Relaxed structures: Ge0.90625Sn0.09375/Si0.4375Ge0.4375Sn0.125 on Ge(110)

Each layer is strained to the substrate's lattice, and an alloy is one quasirandom cell.

A superlattice of the two layers (Ge86Si28Sn14), relaxed in r2SCAN:
128
Lattice="7.9903 0 0 0 11.3 0 0 0 32.3871" pbc="T T T"
Ge 0.008 0 0.988
Ge 3.982 0.041 1.027
Ge 5.991 4.276 0.994
Ge 3.961 5.657 0.985
Ge 2.005 9.865 0.972
Ge 5.98 9.902 1.028
Ge 1.993 4.242 1.083
Ge 0.026 5.644 1.074
Ge 0.002 1.443 2.981
Ge 5.996 2.832 2.983
Ge 3.974 7.053 2.992
Ge 5.983 8.436 2.981
Ge 1.996 8.517 3.021
Ge 3.987 1.443 3.052
Ge 1.987 2.839 3.058
Ge 0.009 7.068 3.064
Ge 4.008 5.561 4.943
Ge 0.05 0.166 5.048
Ge 6.008 4.176 5.032
Ge 1.976 10.025 4.953
Ge 3.934 0.128 5.1
Ge 1.973 4.216 5.086
Ge 7.964 5.648 5.088
Sn 6.005 9.905 5.102
Ge 5.987 2.849 7.133
Sn 4.055 6.95 7.123
Sn 1.918 8.594 7.098
Ge 0.012 1.448 7.152
Ge 3.976 1.445 7.168
Ge 1.995 2.873 7.16
Ge 7.935 6.967 7.164
Ge 6.081 8.483 7.244
Ge 4.011 0.042 9.208
Ge 7.975 0.061 9.215
Ge 1.978 4.215 9.199
Ge 6.003 4.2 9.215
Ge 0 5.626 9.207
Ge 6.008 9.902 9.209
Ge 3.985 5.557 9.285
Ge 1.986 9.983 9.268
Ge 5.992 8.409 11.142
Ge 3.994 1.462 11.218
Ge 7.989 1.454 11.223
Ge 1.979 2.842 11.199
Ge 6.008 2.829 11.236
Ge 0.014 7.04 11.218
Ge 3.973 7.04 11.223
Ge 1.99 8.504 11.213
Ge 1.979 4.204 13.237
Ge 3.995 5.581 13.198
Sn 6.004 9.904 13.248
Ge 1.982 9.978 13.168
Ge 0.067 0.14 13.263
Ge 3.924 0.114 13.253
Ge 6.003 4.21 13.251
Ge 7.979 5.653 13.27
Ge 4.003 1.418 15.333
Ge 2.013 2.852 15.303
Ge 5.984 2.859 15.332
Sn 1.925 8.583 15.339
Ge 0 1.452 15.352
Sn 4.074 6.937 15.406
Ge 7.918 6.967 15.358
Ge 6.076 8.495 15.391
Ge 1.983 4.322 17.242
Si 4.063 0.051 17.335
Si 7.931 5.565 17.296
Ge 7.929 0.074 17.426
Si 6.02 4.171 17.378
Ge 5.979 9.852 17.392
Ge 2.022 10.109 17.419
Si 4.063 5.496 17.498
Si 4.106 1.447 19.222
Si 5.973 8.282 19.24
Sn 1.99 2.845 19.349
Ge 7.901 6.887 19.289
Si 7.909 1.384 19.429
Ge 6.026 2.851 19.418
Si 4.099 6.877 19.405
Sn 2.023 8.397 19.374
Sn 6.053 9.714 21.332
Ge 0.027 0.05 21.41
Sn 3.952 0.107 21.386
Si 4.031 5.624 21.433
Ge 7.973 5.593 21.418
Si 5.96 4.215 21.454
Si 2.049 4.306 21.457
Ge 1.918 9.847 21.521
Ge 7.953 1.484 23.408
Ge 2.029 2.872 23.4
Si 5.974 2.88 23.42
Ge 3.971 7.017 23.43
Si 1.995 8.452 23.449
Si 4.042 1.531 23.502
Ge 0.029 7.026 23.452
Ge 5.996 8.363 23.493
Si 4.035 0.046 25.349
Ge 1.995 4.347 25.325
Ge 2.04 9.975 25.31
Ge 7.957 0.01 25.396
Si 6.005 4.243 25.352
Si 4.035 5.608 25.389
Si 7.957 5.587 25.355
Ge 5.954 9.853 25.405
Si 4.09 1.418 27.256
Ge 7.895 6.914 27.333
Si 5.963 8.308 27.274
Si 7.913 1.374 27.382
Sn 1.997 2.843 27.407
Ge 6.007 2.851 27.365
Si 4.095 6.894 27.37
Sn 2.025 8.417 27.397
Ge 0.011 0.081 29.391
Sn 3.967 0.121 29.44
Si 5.956 4.188 29.433
Si 4.035 5.613 29.383
Ge 7.955 5.587 29.432
Sn 6.058 9.717 29.379
Si 2.038 4.32 29.504
Ge 1.911 9.897 29.524
Ge 7.961 1.487 31.401
Si 5.975 2.878 31.418
Ge 3.952 7.037 31.35
Si 1.98 8.453 31.417
Si 4.021 1.563 31.538
Ge 2.013 2.892 31.451
Ge 0.036 7.023 31.452
Ge 5.997 8.357 31.538
